Relaxed surfaces of Mn2OsFeO6 (R3)

Miller indices refer to the conventional cell with roughly a = 5.2 Å, c = 14.2 Å. A slab's termination, or an adsorbate's site, needn't be the most stable one. Unless it was free, the lattice is the bulk crystal's, which may come from another functional.

A (0001) slab (3 Fe, 6 Mn, 18 O and 3 Os atoms, net moment 6 μB), relaxed in r2SCAN+U with the first 10 atoms held:
30
Lattice="5.1805 0 0 -2.5903 4.4864 0 0 0 27.7634" pbc="T T F"
Mn 0 2.991 11.908
O 1.602 0.115 12.719
O 4.28 1.33 12.719
O 1.889 3.042 12.719
Os 2.59 1.495 13.69
Fe 0 0 14.101
O 3.407 0.17 14.954
O 1.034 1.451 14.954
O 3.329 2.866 14.954
Mn 0 2.991 15.855
Mn 0 0 7.597
O -0.944 1.643 7.993
O 1.64 2.847 7.993
O -0.695 4.483 7.993
Os 0 2.991 9.022
Fe 2.59 1.495 9.205
O 0.841 1.643 10.224
O -1.588 2.936 10.224
O 0.747 4.393 10.224
Mn 0 0 11.143
Mn 2.59 1.495 16.604
O -0.721 1.522 17.47
O 1.633 3.101 17.47
O -0.912 4.35 17.47
Os 0 0 18.498
Fe 0 2.991 18.771
O 0.716 1.414 19.687
O -1.723 3.159 19.687
O 1.007 4.399 19.687
Mn 2.59 1.495 20.134

A (10-17) slab (6 Fe, 12 Mn, 36 O and 6 Os atoms, net moment 12 μB), relaxed in r2SCAN+U with the first 24 atoms held:
60
Lattice="5.1805 0 0 -2.5903 11.4825 0 0 0 26.1845" pbc="T T F"
O 1.69 0.639 11.121
Mn 0 10.274 11.178
Mn 2.59 8.594 11.266
O 3.407 6.705 11.403
O 4.192 1.747 11.62
Os 2.59 4.977 12.011
O 0.739 8.338 12.139
O 1.889 3.169 12.261
Fe 0 6.51 12.251
O -1.556 9.628 12.72
Mn 0 2.882 13.021
O -0.9 4.729 12.965
Mn 2.59 1.202 13.11
O 0.817 10.795 13.247
O 1.602 5.837 13.464
Os 0 9.068 13.855
O 0.739 0.946 13.983
O -0.701 7.259 14.105
Fe 2.59 10.6 14.094
O 3.624 2.236 14.564
O 1.69 8.82 14.808
Mn 2.59 6.972 14.865
Mn 0 5.292 14.953
O 0.817 3.403 15.09
O -1.577 8.563 7.319
O 0.767 9.828 7.753
Mn 2.582 0.115 8.015
O 0.695 0.023 8.448
Os -0.101 8.136 8.407
Fe 2.538 9.674 8.51
O -0.559 6.275 8.582
O 3.567 1.423 9.061
O 1.697 7.917 9.281
Mn 2.735 6.218 9.425
Mn 0.004 4.454 9.527
O 0.806 2.642 9.596
O -0.946 9.089 9.793
Os -0.015 0.897 10.113
O 3.275 4.263 10.207
Fe 2.566 2.402 10.444
O 1.878 10.542 10.376
O 1.043 5.536 10.871
O -1.002 9.949 15.269
Os 0.011 1.691 15.691
O 3.362 5.032 15.827
O 1.915 11.34 16.005
Fe 2.599 3.176 16.123
O 1.011 6.438 16.312
O 1.673 1.347 16.618
Mn -0.016 11.047 16.697
Mn 2.393 9.364 16.763
O 3.419 7.652 16.928
O 4.265 2.563 17.152
Os 2.567 5.929 17.528
O 0.568 9.324 17.586
Fe 0.067 7.486 17.731
O 1.852 4.115 17.771
Mn -0.063 4.038 18.153
O -0.963 5.732 18.478
O 1.554 6.816 18.825

A (10-14) slab (4 Fe, 8 Mn, 24 O and 4 Os atoms, net moment 8.4 μB), relaxed in r2SCAN+U with the first 18 atoms held:
40
Lattice="5.1805 0 0 0 7.6187 0 0 0 25.2977" pbc="T T F"
O 4.479 7.14 10.738
O 0.817 3.161 10.761
Os 0 1.337 10.934
Mn 0 5.027 11.085
Mn 2.59 6.678 11.406
Fe 2.59 2.766 11.536
O 1.69 0.866 11.798
O 3.329 4.567 11.87
O 4.192 1.82 12.551
O 1.034 5.678 12.747
O 1.889 3.044 13.517
O 3.407 6.683 13.54
Os 2.59 4.86 13.712
Mn 2.59 0.93 13.864
Mn 0 2.582 14.184
Fe 0 6.289 14.315
O 0.739 0.471 14.649
O 4.28 4.388 14.577
O 0.968 6.087 7.261
O 1.981 3.528 7.96
O 3.284 7.237 8.048
Os 2.441 5.391 8.209
Mn 2.545 1.45 8.403
Mn 0.098 3.213 8.728
Fe 5.059 6.827 8.68
O 0.641 1.069 8.994
O 4.248 4.926 8.978
O 1.585 5.923 9.792
O 3.627 2.163 9.956
O 1.581 5.315 15.319
O 3.67 1.665 15.469
O 4.484 6.539 16.301
O 0.878 2.592 16.476
Os 0.019 0.762 16.552
Mn 5.067 4.397 16.576
Mn 2.609 6.057 16.963
Fe 2.74 2.345 17.066
O 1.587 0.106 17.326
O 3.248 4.139 17.369
O 4.106 1.268 17.981
